Relaxed point defects in MoN2 (P-6m2)

Each is one defect in a periodic cell, named by the atoms that it adds and removes. Nearby atoms may have rearranged, and its site needn't be the most stable one. Unless it was free, the lattice is the bulk crystal's, which may come from another functional.

One interstitial N atom (Mo24N49, charge +1), loosely relaxed in r2SCAN:
73
Lattice="5.8117 0 -7.7522 -2.9058 5.0331 -7.7522 2.9058 5.0331 7.7522" pbc="T T T"
Mo 2.904 4.948 -11.502
N 1.42 4.166 -10.35
N 4.376 4.178 -10.38
N 2.92 6.699 -10.302
N 1.415 4.206 -8.965
N 4.345 4.23 -9.001
N 2.903 6.722 -8.938
Mo 4.282 2.572 -7.879
Mo 1.422 2.535 -7.754
Mo -0.023 5.062 -7.74
Mo 2.891 5.051 -7.732
Mo 4.356 7.549 -7.73
N 5.81 1.881 -6.882
N 2.86 1.701 -6.531
N -1.477 4.224 -6.506
N 1.426 4.215 -6.511
N 4.347 4.185 -6.523
N -0.003 6.744 -6.508
N 2.898 6.719 -6.496
N 5.809 6.713 -6.507
N 4.332 9.192 -6.499
N 5.299 1.359 -5.844
N 2.867 1.693 -5.132
N -1.478 4.206 -5.106
N 1.439 4.212 -5.12
N 4.362 4.174 -5.122
N 0.013 6.736 -5.113
N 2.902 6.711 -5.111
N 5.803 6.699 -5.118
N 4.344 9.194 -5.102
N 5.943 1.579 -4.766
Mo 2.906 0.01 -3.876
Mo 1.451 2.532 -3.9
Mo 2.908 5.035 -3.885
Mo 5.819 5.019 -3.888
Mo -0.002 5.053 -3.88
Mo 4.344 7.535 -3.876
Mo 1.469 7.557 -3.87
Mo 4.351 2.513 -3.831
Mo -1.375 7.577 -3.812
N -0.001 1.688 -2.697
N 1.453 4.218 -2.66
N 5.79 6.696 -2.664
N 2.903 1.698 -2.636
N 4.352 4.194 -2.631
N 7.282 4.22 -2.626
N 0.031 6.72 -2.608
N 2.901 6.708 -2.635
N 1.455 9.246 -2.635
N -0.004 1.719 -1.334
N 1.468 4.247 -1.272
N 5.757 6.72 -1.276
N 2.929 1.697 -1.247
N 4.366 4.21 -1.239
N 7.271 4.199 -1.237
N 0.006 6.721 -1.22
N 2.89 6.731 -1.245
N 1.437 9.241 -1.242
Mo 1.524 2.601 -0.074
Mo 4.366 2.541 0.015
Mo 0.01 5.045 0.003
Mo 5.81 5.044 0.001
Mo 2.912 5.066 -0.005
Mo 8.698 5.053 -0.036
Mo 1.451 7.566 0.007
N 1.474 4.218 1.234
N 4.362 4.22 1.242
N 2.895 6.731 1.237
N 1.467 4.192 2.63
N 4.367 4.207 2.636
N 2.9 6.72 2.62
Mo 2.915 5.044 3.863
Mo 1.452 7.541 3.854

One interstitial N atom (Mo24N49, charge +3), loosely relaxed in r2SCAN:
73
Lattice="5.8117 0 -7.7522 -2.9058 5.0331 -7.7522 2.9058 5.0331 7.7522" pbc="T T T"
Mo 0.022 5.038 -11.636
Mo 2.906 5.025 -11.62
N 1.461 4.187 -10.39
N 4.347 4.188 -10.39
N 2.895 6.725 -10.341
N 1.457 4.185 -8.997
N 4.346 4.194 -8.999
N 2.879 6.695 -8.969
Mo 1.466 2.513 -7.753
Mo 4.378 2.545 -7.76
Mo 0.009 5.008 -7.754
Mo 2.885 5.031 -7.747
Mo 5.809 5.037 -7.75
Mo 1.446 7.545 -7.734
Mo 4.333 7.494 -7.748
N 5.803 1.265 -6.921
N 2.909 1.669 -6.506
N -1.423 4.125 -6.541
N 1.448 4.188 -6.506
N 4.319 4.256 -6.508
N -0.001 6.695 -6.505
N 2.885 6.697 -6.503
N 5.809 6.693 -6.513
N 4.326 9.161 -6.533
N 5.822 2.223 -6.115
N 2.915 1.688 -5.112
N -1.467 4.186 -5.149
N 1.445 4.199 -5.117
N 4.333 4.213 -5.113
N -0.005 6.706 -5.112
N 2.899 6.71 -5.119
N 5.806 6.703 -5.124
N 4.368 9.219 -5.142
N 5.806 1.784 -4.85
Mo 1.455 2.529 -3.887
Mo -0.012 5.03 -3.884
Mo 2.902 5.049 -3.869
Mo 5.81 5.041 -3.875
Mo 1.471 7.544 -3.883
Mo 4.362 7.552 -3.883
Mo 4.319 2.566 -3.792
Mo -1.412 7.588 -3.808
N -0.003 1.707 -2.69
N 1.493 9.207 -2.666
N 2.876 1.685 -2.606
N 1.44 4.197 -2.632
N 4.339 4.222 -2.605
N 7.254 4.203 -2.635
N 0.019 6.702 -2.626
N 2.915 6.717 -2.635
N 5.819 6.711 -2.632
N -0.01 1.659 -1.338
N 7.172 4.111 -1.263
N 1.543 9.138 -1.288
N 2.901 1.665 -1.218
N 1.453 4.198 -1.239
N 4.347 4.199 -1.218
N 0.003 6.68 -1.24
N 2.928 6.697 -1.25
N 5.807 6.701 -1.241
Mo 0.006 9.851 -0.174
Mo 1.423 2.542 0.011
Mo 2.927 5.044 0.009
Mo 5.808 5.017 0.007
Mo 1.487 7.495 -0.009
N 4.359 4.195 1.249
N 1.488 4.264 1.242
N 2.925 6.705 1.241
N 1.475 4.216 2.634
N 4.369 4.199 2.637
N 2.916 6.716 2.624
Mo 2.921 5.047 3.867
Mo 1.449 7.558 3.854

One interstitial N atom (Mo24N49, charge -2, atomic moments summing to 0.9 μB), loosely relaxed in r2SCAN:
73
Lattice="5.8117 0 -7.7522 -2.9058 5.0331 -7.7522 2.9058 5.0331 7.7522" pbc="T T T"
Mo 2.898 5.02 -15.36
N 2.879 5.022 -13.567
Mo 2.922 5.03 -11.771
N 1.449 4.18 -10.43
N 4.396 4.189 -10.42
N 2.9 6.738 -10.42
N 1.461 4.182 -9.04
N 4.372 4.204 -9.037
N 2.89 6.708 -9.036
Mo 4.357 2.556 -7.758
Mo 0.054 5.013 -7.759
Mo 2.913 5.023 -7.786
Mo 4.321 7.51 -7.76
N 2.906 1.684 -6.511
N 5.816 2.109 -6.459
N -1.079 3.991 -6.463
N 1.516 4.186 -6.521
N 4.346 4.245 -6.52
N 0.007 6.709 -6.51
N 2.87 6.66 -6.52
N 5.809 6.712 -6.509
N 3.963 9.002 -6.461
N 5.817 2.107 -5.169
N -1.088 3.993 -5.163
N 3.948 8.997 -5.18
N 2.901 1.676 -5.122
N 1.512 4.182 -5.132
N 4.349 4.242 -5.13
N 0.004 6.717 -5.119
N 2.869 6.663 -5.13
N 5.816 6.713 -5.123
Mo 1.472 2.507 -3.87
Mo 4.347 2.551 -3.884
Mo 0.06 5.02 -3.881
Mo 2.912 5.023 -3.88
Mo 5.816 5.051 -3.87
Mo 1.443 7.542 -3.868
Mo 4.327 7.512 -3.885
N 0.016 1.676 -2.595
N 2.91 1.676 -2.634
N 1.472 4.192 -2.628
N 4.352 4.204 -2.633
N 7.252 4.209 -2.595
N 0.003 6.716 -2.634
N 2.898 6.699 -2.631
N 5.813 6.719 -2.634
N 1.448 9.217 -2.592
N 4.34 4.192 -1.251
N 0.013 1.7 -1.21
N 2.907 1.676 -1.247
N 1.458 4.204 -1.247
N 7.234 4.189 -1.211
N 0.002 6.719 -1.244
N 2.914 6.698 -1.25
N 5.814 6.714 -1.247
N 1.47 9.21 -1.205
Mo 4.346 2.506 -0.008
Mo 1.473 2.551 0.005
Mo 2.904 5.026 0
Mo 5.758 5.019 0
Mo 0.003 5.05 -0.01
Mo 1.492 7.514 0.007
Mo 4.376 7.541 -0.013
N 2.943 6.671 1.25
N 1.467 4.246 1.251
N 4.297 4.186 1.251
N 1.469 4.249 2.64
N 4.291 4.189 2.641
N 2.942 6.669 2.641
Mo 1.469 2.562 3.881
Mo 2.903 5.028 3.907
Mo 5.764 5.012 3.879
Mo 1.495 7.517 3.879

One interstitial N atom (Mo24N49, atomic moments summing to 0.9 μB), loosely relaxed in r2SCAN:
73
Lattice="5.8117 0 -7.7522 -2.9058 5.0331 -7.7522 2.9058 5.0331 7.7522" pbc="T T T"
N 3.659 6.287 -12.835
Mo 3.004 4.936 -11.572
Mo 0.037 5.039 -11.633
N 4.411 4.15 -10.388
N 1.458 4.176 -10.38
N 2.953 6.689 -10.399
N 1.434 4.199 -8.991
N 4.363 4.231 -9.012
N 2.914 6.718 -9.002
Mo 4.242 2.571 -7.876
Mo 2.903 5.054 -7.763
Mo 1.472 7.551 -7.753
Mo -0.003 5.036 -7.738
Mo 4.372 7.545 -7.749
N 5.564 1.811 -6.759
N 2.868 1.681 -6.537
N -1.435 4.156 -6.497
N 1.451 4.196 -6.517
N 4.334 4.212 -6.537
N 0.048 6.718 -6.493
N 2.92 6.714 -6.513
N 5.823 6.692 -6.512
N 4.387 9.227 -6.505
N 5.48 1.868 -5.451
N 2.872 1.676 -5.143
N -1.385 4.066 -5.113
N 1.475 4.182 -5.124
N 4.34 4.215 -5.144
N 0.16 6.72 -5.108
N 2.945 6.706 -5.124
N 5.828 6.671 -5.121
N 4.406 9.217 -5.109
Mo 1.474 2.499 -3.886
Mo 4.326 2.536 -3.902
Mo 0.062 5.009 -3.873
Mo 2.932 5.025 -3.882
Mo 5.828 4.99 -3.892
Mo 1.534 7.546 -3.869
Mo 4.381 7.531 -3.883
Mo -1.306 7.513 -3.806
N 0.023 1.652 -2.658
N 5.803 6.666 -2.67
N 2.922 1.675 -2.628
N 1.483 4.176 -2.639
N 4.372 4.181 -2.634
N 7.294 4.191 -2.631
N 0.088 6.693 -2.601
N 2.945 6.693 -2.631
N 1.49 9.232 -2.631
N -0.029 1.688 -1.281
N 5.751 6.683 -1.285
N 2.912 1.68 -1.233
N 1.472 4.176 -1.247
N 4.37 4.185 -1.243
N 7.287 4.188 -1.243
N 0.038 6.699 -1.217
N 2.908 6.694 -1.242
N 1.461 9.225 -1.237
Mo 1.452 2.524 -0.021
Mo 0.021 5.023 0.004
Mo 2.917 5.018 0.002
Mo 5.821 5.024 -0.004
Mo 1.471 7.537 0.007
Mo 4.338 7.542 -0.012
N 4.378 4.19 1.243
N 2.912 6.691 1.241
N 1.469 4.161 1.252
N 1.492 4.146 2.647
N 4.399 4.19 2.637
N 2.931 6.673 2.626
Mo 2.942 5.018 3.874
Mo 1.489 7.486 3.865
Mo 2.898 5.033 7.73

One interstitial N atom (Mo24N49, charge +2, atomic moments summing to 0.9 μB), loosely relaxed in r2SCAN:
73
Lattice="5.8117 0 -7.7522 -2.9058 5.0331 -7.7522 2.9058 5.0331 7.7522" pbc="T T T"
Mo 2.892 4.961 -11.523
N 1.42 4.164 -10.355
N 4.371 4.18 -10.385
N 2.916 6.709 -10.313
N 1.419 4.205 -8.969
N 4.344 4.222 -9.006
N 2.907 6.722 -8.95
Mo 4.297 2.571 -7.857
Mo -0.016 5.058 -7.741
Mo 2.891 5.053 -7.737
Mo 4.357 7.543 -7.734
N 5.853 1.846 -6.888
N 2.848 1.697 -6.519
N -1.472 4.211 -6.508
N 1.433 4.215 -6.509
N 4.348 4.186 -6.518
N 0.001 6.746 -6.511
N 2.901 6.716 -6.498
N 5.81 6.709 -6.506
N 4.325 9.183 -6.501
N 5.29 1.354 -5.86
N 2.861 1.698 -5.129
N -1.475 4.199 -5.111
N 1.445 4.217 -5.122
N 4.358 4.18 -5.118
N 0.007 6.736 -5.117
N 2.9 6.713 -5.116
N 5.806 6.702 -5.119
N 4.337 9.185 -5.106
N 5.911 1.622 -4.77
Mo 2.907 0.008 -3.88
Mo 1.447 2.536 -3.897
Mo 2.909 5.044 -3.882
Mo 5.814 5.026 -3.881
Mo -0.006 5.052 -3.884
Mo 4.343 7.528 -3.874
Mo 1.467 7.554 -3.872
Mo 4.342 2.525 -3.823
Mo -1.387 7.582 -3.819
N 0.007 1.689 -2.683
N 1.456 4.223 -2.657
N 5.799 6.698 -2.653
N 2.9 1.695 -2.637
N 4.354 4.197 -2.621
N 7.281 4.224 -2.624
N 0.023 6.718 -2.612
N 2.896 6.712 -2.631
N 1.452 9.243 -2.637
N 0.007 1.712 -1.326
N 2.934 1.694 -1.251
N 1.475 4.252 -1.273
N 5.767 6.719 -1.268
N 4.366 4.209 -1.234
N 7.267 4.198 -1.236
N 0.003 6.715 -1.224
N 2.892 6.732 -1.245
N 1.439 9.237 -1.246
Mo 1.531 2.596 -0.075
Mo 4.372 2.535 0.016
Mo 0.008 5.043 0
Mo 5.81 5.048 0.01
Mo 8.701 5.042 -0.034
Mo 2.914 5.071 -0.002
Mo 1.451 7.559 0.003
Mo 4.331 7.564 -0.001
N 1.476 4.224 1.238
N 4.355 4.213 1.246
N 2.895 6.735 1.242
N 1.467 4.201 2.629
N 4.356 4.205 2.635
N 2.9 6.726 2.622
Mo 2.913 5.05 3.864
Mo 1.454 7.544 3.86

One interstitial N atom (Mo24N49, charge +1), relaxed in HSE06:
73
Lattice="5.8117 0 -7.7522 -2.9058 5.0331 -7.7522 2.9058 5.0331 7.7522" pbc="T T T"
Mo 2.901 4.956 -11.505
N 1.424 4.168 -10.353
N 4.371 4.18 -10.382
N 2.918 6.702 -10.307
N 1.417 4.204 -8.963
N 4.343 4.226 -9
N 2.904 6.722 -8.937
Mo 4.285 2.569 -7.876
Mo -0.018 5.06 -7.739
Mo 2.892 5.053 -7.734
Mo 4.358 7.55 -7.731
N 5.812 1.86 -6.882
N 2.864 1.701 -6.532
N -1.477 4.221 -6.51
N 1.429 4.212 -6.513
N 4.347 4.185 -6.524
N -0.004 6.744 -6.511
N 2.9 6.718 -6.498
N 5.81 6.711 -6.509
N 4.337 9.199 -6.504
N 5.303 1.37 -5.838
N 2.871 1.694 -5.128
N -1.479 4.207 -5.104
N 1.441 4.211 -5.118
N 4.358 4.178 -5.119
N 0.01 6.736 -5.11
N 2.903 6.711 -5.11
N 5.804 6.7 -5.115
N 4.346 9.197 -5.101
N 5.934 1.595 -4.763
Mo 2.908 0.009 -3.876
Mo 1.448 2.532 -3.898
Mo 2.908 5.04 -3.88
Mo 5.815 5.021 -3.886
Mo -0.001 5.051 -3.879
Mo 4.344 7.536 -3.874
Mo 1.47 7.557 -3.87
Mo 4.345 2.517 -3.825
Mo -1.376 7.581 -3.814
N -0.001 1.688 -2.696
N 1.452 4.219 -2.661
N 5.792 6.698 -2.667
N 2.902 1.698 -2.637
N 4.35 4.196 -2.631
N 7.282 4.22 -2.63
N 0.029 6.722 -2.611
N 2.9 6.711 -2.636
N 1.455 9.245 -2.64
N -0.007 1.713 -1.327
N 1.468 4.243 -1.269
N 5.762 6.721 -1.275
N 2.927 1.697 -1.245
N 4.364 4.208 -1.235
N 7.27 4.199 -1.237
N 0.005 6.719 -1.219
N 2.891 6.728 -1.242
N 1.439 9.24 -1.243
Mo 1.521 2.597 -0.072
Mo 4.368 2.536 0.017
Mo 0.007 5.043 0
Mo 5.809 5.045 -0.001
Mo 8.698 5.042 -0.043
Mo 2.914 5.065 -0.005
Mo 1.45 7.566 0.003
Mo 4.329 7.563 -0.003
N 1.471 4.216 1.232
N 4.364 4.217 1.24
N 2.895 6.73 1.235
N 1.465 4.194 2.633
N 4.368 4.206 2.637
N 2.9 6.721 2.622
Mo 2.916 5.046 3.86
Mo 1.454 7.545 3.855

One interstitial N atom (Mo24N49, atomic moments summing to 0.9 μB), loosely relaxed in HSE06:
73
Lattice="5.8117 0 -7.7522 -2.9058 5.0331 -7.7522 2.9058 5.0331 7.7522" pbc="T T T"
N 3.642 6.295 -12.812
Mo 3.003 4.935 -11.568
Mo 0.036 5.038 -11.632
N 1.458 4.173 -10.382
N 4.41 4.152 -10.389
N 2.955 6.688 -10.4
N 1.438 4.194 -8.988
N 4.363 4.226 -9.009
N 2.916 6.716 -9.001
Mo 4.253 2.567 -7.871
Mo 2.905 5.056 -7.763
Mo 1.472 7.548 -7.755
Mo 0.003 5.034 -7.739
Mo 4.374 7.544 -7.748
N 5.578 1.804 -6.761
N 2.872 1.68 -6.539
N -1.435 4.161 -6.5
N 1.454 4.194 -6.521
N 4.336 4.208 -6.539
N 0.042 6.716 -6.498
N 2.92 6.714 -6.516
N 5.827 6.691 -6.515
N 4.386 9.224 -6.507
N 5.48 1.869 -5.454
N 2.873 1.676 -5.14
N -1.391 4.079 -5.111
N 1.474 4.183 -5.123
N 4.34 4.213 -5.141
N 0.144 6.719 -5.106
N 2.94 6.706 -5.122
N 5.828 6.672 -5.119
N 4.403 9.212 -5.106
Mo 1.47 2.502 -3.885
Mo 4.324 2.535 -3.907
Mo 0.06 5.008 -3.873
Mo 2.931 5.028 -3.882
Mo 5.825 4.994 -3.891
Mo 1.526 7.544 -3.868
Mo 4.383 7.526 -3.882
Mo -1.304 7.517 -3.803
N 0.02 1.653 -2.66
N 5.805 6.668 -2.67
N 2.919 1.676 -2.634
N 1.482 4.179 -2.642
N 4.371 4.181 -2.639
N 7.295 4.191 -2.633
N 0.084 6.692 -2.603
N 2.942 6.694 -2.634
N 1.49 9.232 -2.634
N -0.025 1.686 -1.279
N 5.758 6.685 -1.281
N 2.913 1.679 -1.234
N 1.474 4.179 -1.246
N 4.371 4.184 -1.242
N 7.286 4.187 -1.241
N 0.039 6.697 -1.215
N 2.91 6.694 -1.24
N 1.463 9.226 -1.235
Mo 1.453 2.528 -0.025
Mo 0.021 5.02 0.003
Mo 2.921 5.02 0.001
Mo 5.82 5.024 -0.005
Mo 1.471 7.54 0.004
Mo 4.339 7.538 -0.012
N 1.471 4.163 1.249
N 4.38 4.187 1.24
N 2.913 6.692 1.239
N 1.493 4.15 2.649
N 4.399 4.189 2.638
N 2.928 6.676 2.629
Mo 2.944 5.017 3.873
Mo 1.49 7.494 3.863
Mo 2.896 5.03 7.728

One interstitial N atom (Mo24N49, charge -1), loosely relaxed in HSE06:
73
Lattice="5.8117 0 -7.7522 -2.9058 5.0331 -7.7522 2.9058 5.0331 7.7522" pbc="T T T"
N 3.618 6.314 -12.756
Mo 3.014 4.927 -11.581
Mo 0.031 5.034 -11.636
N 4.414 4.148 -10.391
N 1.463 4.173 -10.382
N 2.951 6.688 -10.406
N 1.437 4.192 -8.988
N 4.369 4.22 -9.01
N 2.913 6.716 -9.007
Mo 4.264 2.561 -7.86
Mo 2.908 5.052 -7.765
Mo 1.471 7.547 -7.759
Mo 4.37 7.545 -7.751
Mo 0.005 5.034 -7.741
N 5.589 1.797 -6.745
N 2.872 1.676 -6.535
N -1.438 4.163 -6.503
N 1.458 4.195 -6.521
N 4.338 4.212 -6.536
N 0.038 6.717 -6.5
N 2.919 6.711 -6.518
N 5.828 6.694 -6.516
N 4.382 9.22 -6.504
N 5.446 1.895 -5.45
N 2.867 1.671 -5.137
N -1.392 4.075 -5.116
N 1.475 4.183 -5.123
N 4.342 4.222 -5.14
N 0.148 6.72 -5.111
N 2.941 6.705 -5.125
N 5.828 6.673 -5.12
N 4.399 9.21 -5.106
Mo 1.47 2.501 -3.884
Mo 4.326 2.532 -3.924
Mo 0.062 5.008 -3.876
Mo 2.931 5.03 -3.882
Mo 5.827 4.999 -3.895
Mo 1.531 7.543 -3.868
Mo 4.381 7.523 -3.881
Mo -1.294 7.511 -3.812
N 0.022 1.651 -2.659
N 5.807 6.669 -2.667
N 2.92 1.679 -2.638
N 1.483 4.181 -2.644
N 4.366 4.182 -2.644
N 7.295 4.188 -2.632
N 0.09 6.692 -2.605
N 2.944 6.694 -2.632
N 1.491 9.23 -2.63
N -0.021 1.682 -1.277
N 5.763 6.686 -1.277
N 2.914 1.671 -1.237
N 1.473 4.181 -1.248
N 4.369 4.185 -1.248
N 7.28 4.19 -1.243
N 0.04 6.698 -1.216
N 2.912 6.694 -1.238
N 1.467 9.226 -1.231
Mo 1.448 2.532 -0.027
Mo 0.022 5.021 0.001
Mo 2.92 5.019 0.001
Mo 5.819 5.023 -0.006
Mo 8.699 5.031 -0.027
Mo 1.473 7.541 0.004
Mo 4.344 7.538 -0.01
N 4.378 4.184 1.236
N 2.915 6.693 1.239
N 1.471 4.165 1.253
N 4.398 4.185 2.636
N 2.93 6.677 2.63
N 1.49 4.151 2.651
Mo 2.947 5.017 3.873
Mo 1.492 7.492 3.864

One interstitial N atom (Mo24N49, charge -3), loosely relaxed in HSE06:
73
Lattice="5.8117 0 -7.7522 -2.9058 5.0331 -7.7522 2.9058 5.0331 7.7522" pbc="T T T"
Mo 2.883 5.015 -15.369
N 2.87 4.987 -13.569
Mo 2.923 5.02 -11.766
N 1.46 4.19 -10.432
N 4.402 4.193 -10.418
N 2.902 6.738 -10.419
N 1.461 4.186 -9.04
N 4.382 4.202 -9.035
N 2.892 6.706 -9.035
Mo 4.361 2.553 -7.756
Mo 0.065 5.017 -7.756
Mo 2.918 5.019 -7.785
Mo 4.314 7.514 -7.754
N 2.906 1.688 -6.512
N 5.82 2.091 -6.455
N 1.526 4.189 -6.52
N 4.355 4.24 -6.52
N 0.01 6.716 -6.51
N 2.87 6.658 -6.521
N 5.811 6.714 -6.509
N 3.93 8.992 -6.452
N -1.051 3.988 -6.45
N 5.82 2.09 -5.176
N -1.068 3.993 -5.172
N 3.909 8.985 -5.193
N 2.901 1.681 -5.124
N 1.521 4.185 -5.13
N 4.355 4.237 -5.129
N 0.009 6.723 -5.117
N 2.868 6.661 -5.127
N 5.818 6.718 -5.124
Mo 1.472 2.51 -3.871
Mo 4.353 2.545 -3.889
Mo 0.072 5.022 -3.879
Mo 2.917 5.023 -3.878
Mo 5.813 5.052 -3.872
Mo 1.443 7.546 -3.862
Mo 4.323 7.515 -3.888
N 0.015 1.677 -2.598
N 2.913 1.682 -2.635
N 1.476 4.194 -2.627
N 4.352 4.198 -2.637
N 7.244 4.207 -2.598
N 0.003 6.722 -2.632
N 2.899 6.699 -2.63
N 5.813 6.721 -2.634
N 1.447 9.223 -2.59
N 4.336 4.19 -1.252
N 0.014 1.702 -1.215
N 2.909 1.681 -1.247
N 1.461 4.204 -1.243
N 7.234 4.195 -1.214
N 0.004 6.723 -1.241
N 2.913 6.7 -1.247
N 5.814 6.72 -1.247
N 1.464 9.223 -1.201
Mo 1.474 2.547 0.004
Mo 4.347 2.506 -0.008
Mo 2.902 5.028 0.002
Mo 5.745 5.016 -0.001
Mo 0.004 5.051 -0.009
Mo 1.492 7.523 0.01
Mo 4.373 7.546 -0.013
N 2.941 6.674 1.249
N 1.463 4.242 1.25
N 4.29 4.185 1.25
N 1.464 4.247 2.641
N 4.284 4.189 2.641
N 2.94 6.672 2.642
Mo 1.467 2.561 3.879
Mo 2.901 5.027 3.901
Mo 5.751 5.012 3.877
Mo 1.496 7.524 3.874

One interstitial N atom (Mo24N49, charge +3), loosely relaxed in HSE06:
73
Lattice="5.8117 0 -7.7522 -2.9058 5.0331 -7.7522 2.9058 5.0331 7.7522" pbc="T T T"
Mo 0.021 5.036 -11.637
Mo 2.905 5.027 -11.619
N 1.461 4.188 -10.391
N 4.347 4.188 -10.391
N 2.896 6.727 -10.344
N 1.459 4.184 -8.994
N 4.347 4.195 -8.995
N 2.881 6.694 -8.966
Mo 1.466 2.511 -7.752
Mo 4.381 2.545 -7.754
Mo 0.013 5.009 -7.752
Mo 5.809 5.042 -7.75
Mo 2.885 5.031 -7.746
Mo 1.447 7.543 -7.734
Mo 4.331 7.498 -7.749
N 5.808 1.254 -6.929
N 2.907 1.666 -6.508
N -1.422 4.126 -6.545
N 1.45 4.187 -6.508
N 4.323 4.258 -6.51
N 0.002 6.694 -6.507
N 2.886 6.697 -6.504
N 5.808 6.694 -6.516
N 4.326 9.162 -6.537
N 5.822 2.205 -6.128
N 2.915 1.686 -5.109
N -1.467 4.187 -5.147
N 1.444 4.197 -5.113
N 4.335 4.214 -5.11
N -0.004 6.706 -5.109
N 2.899 6.709 -5.115
N 5.805 6.705 -5.122
N 4.369 9.221 -5.141
N 5.806 1.798 -4.856
Mo 1.457 2.527 -3.885
Mo -0.011 5.03 -3.883
Mo 2.901 5.047 -3.867
Mo 5.81 5.042 -3.876
Mo 1.47 7.543 -3.881
Mo 4.364 7.553 -3.881
Mo 4.318 2.568 -3.792
Mo -1.412 7.591 -3.807
N -0.004 1.708 -2.697
N 1.493 9.208 -2.668
N 2.879 1.682 -2.608
N 1.439 4.195 -2.633
N 4.339 4.221 -2.607
N 7.253 4.203 -2.636
N 0.017 6.703 -2.628
N 2.915 6.716 -2.637
N 5.818 6.71 -2.633
N -0.011 1.665 -1.34
N 7.172 4.114 -1.259
N 1.544 9.141 -1.286
N 2.906 1.66 -1.215
N 1.451 4.198 -1.235
N 4.346 4.2 -1.215
N 0.003 6.682 -1.237
N 2.927 6.697 -1.246
N 5.804 6.697 -1.236
Mo 0.007 9.848 -0.181
Mo 1.42 2.541 0.015
Mo 2.927 5.045 0.008
Mo 5.805 5.016 0.007
Mo 1.488 7.497 -0.01
N 4.357 4.195 1.247
N 1.484 4.266 1.238
N 2.923 6.705 1.239
N 1.473 4.216 2.636
N 4.369 4.198 2.639
N 2.915 6.718 2.627
Mo 2.921 5.047 3.865
Mo 1.445 7.559 3.854

One interstitial N atom (Mo24N49, charge -2, atomic moments summing to 0.9 μB), loosely relaxed in HSE06:
73
Lattice="5.8117 0 -7.7522 -2.9058 5.0331 -7.7522 2.9058 5.0331 7.7522" pbc="T T T"
Mo 2.895 5.018 -15.362
N 2.873 5.015 -13.568
Mo 2.922 5.024 -11.772
N 1.451 4.183 -10.432
N 4.398 4.188 -10.422
N 2.901 6.735 -10.423
N 1.461 4.183 -9.037
N 4.375 4.201 -9.033
N 2.892 6.706 -9.033
Mo 4.359 2.557 -7.756
Mo 0.058 5.013 -7.757
Mo 2.914 5.023 -7.784
Mo 4.318 7.513 -7.757
N 2.904 1.684 -6.514
N 5.817 2.105 -6.456
N -1.077 3.992 -6.458
N 1.515 4.185 -6.523
N 4.348 4.241 -6.522
N 0.01 6.712 -6.513
N 2.871 6.661 -6.523
N 5.811 6.709 -6.513
N 3.953 8.998 -6.456
N 5.818 2.104 -5.174
N -1.088 3.995 -5.167
N 3.938 8.994 -5.184
N 2.9 1.677 -5.12
N 1.511 4.182 -5.128
N 4.35 4.238 -5.126
N 0.007 6.719 -5.115
N 2.87 6.664 -5.126
N 5.816 6.711 -5.12
Mo 1.472 2.508 -3.87
Mo 4.351 2.551 -3.886
Mo 0.063 5.02 -3.881
Mo 2.913 5.025 -3.879
Mo 5.817 5.05 -3.871
Mo 1.444 7.544 -3.865
Mo 4.327 7.516 -3.887
N 0.015 1.677 -2.598
N 2.911 1.677 -2.638
N 1.473 4.192 -2.631
N 4.352 4.201 -2.637
N 7.251 4.207 -2.599
N 0.002 6.717 -2.637
N 2.899 6.699 -2.634
N 5.814 6.718 -2.637
N 1.447 9.219 -2.594
N 0.012 1.7 -1.208
N 2.908 1.676 -1.244
N 1.46 4.204 -1.243
N 4.339 4.192 -1.248
N 7.235 4.19 -1.209
N 0.002 6.718 -1.24
N 2.913 6.699 -1.246
N 5.814 6.715 -1.243
N 1.469 9.214 -1.202
Mo 4.348 2.506 -0.009
Mo 1.474 2.553 0.005
Mo 0.003 5.049 -0.01
Mo 2.905 5.029 0.001
Mo 5.756 5.018 0
Mo 1.492 7.52 0.009
Mo 4.375 7.544 -0.012
N 1.467 4.243 1.248
N 4.298 4.184 1.247
N 2.941 6.674 1.246
N 1.468 4.246 2.643
N 4.293 4.187 2.643
N 2.94 6.673 2.644
Mo 1.467 2.564 3.879
Mo 2.904 5.031 3.903
Mo 5.76 5.011 3.877
Mo 1.496 7.521 3.875
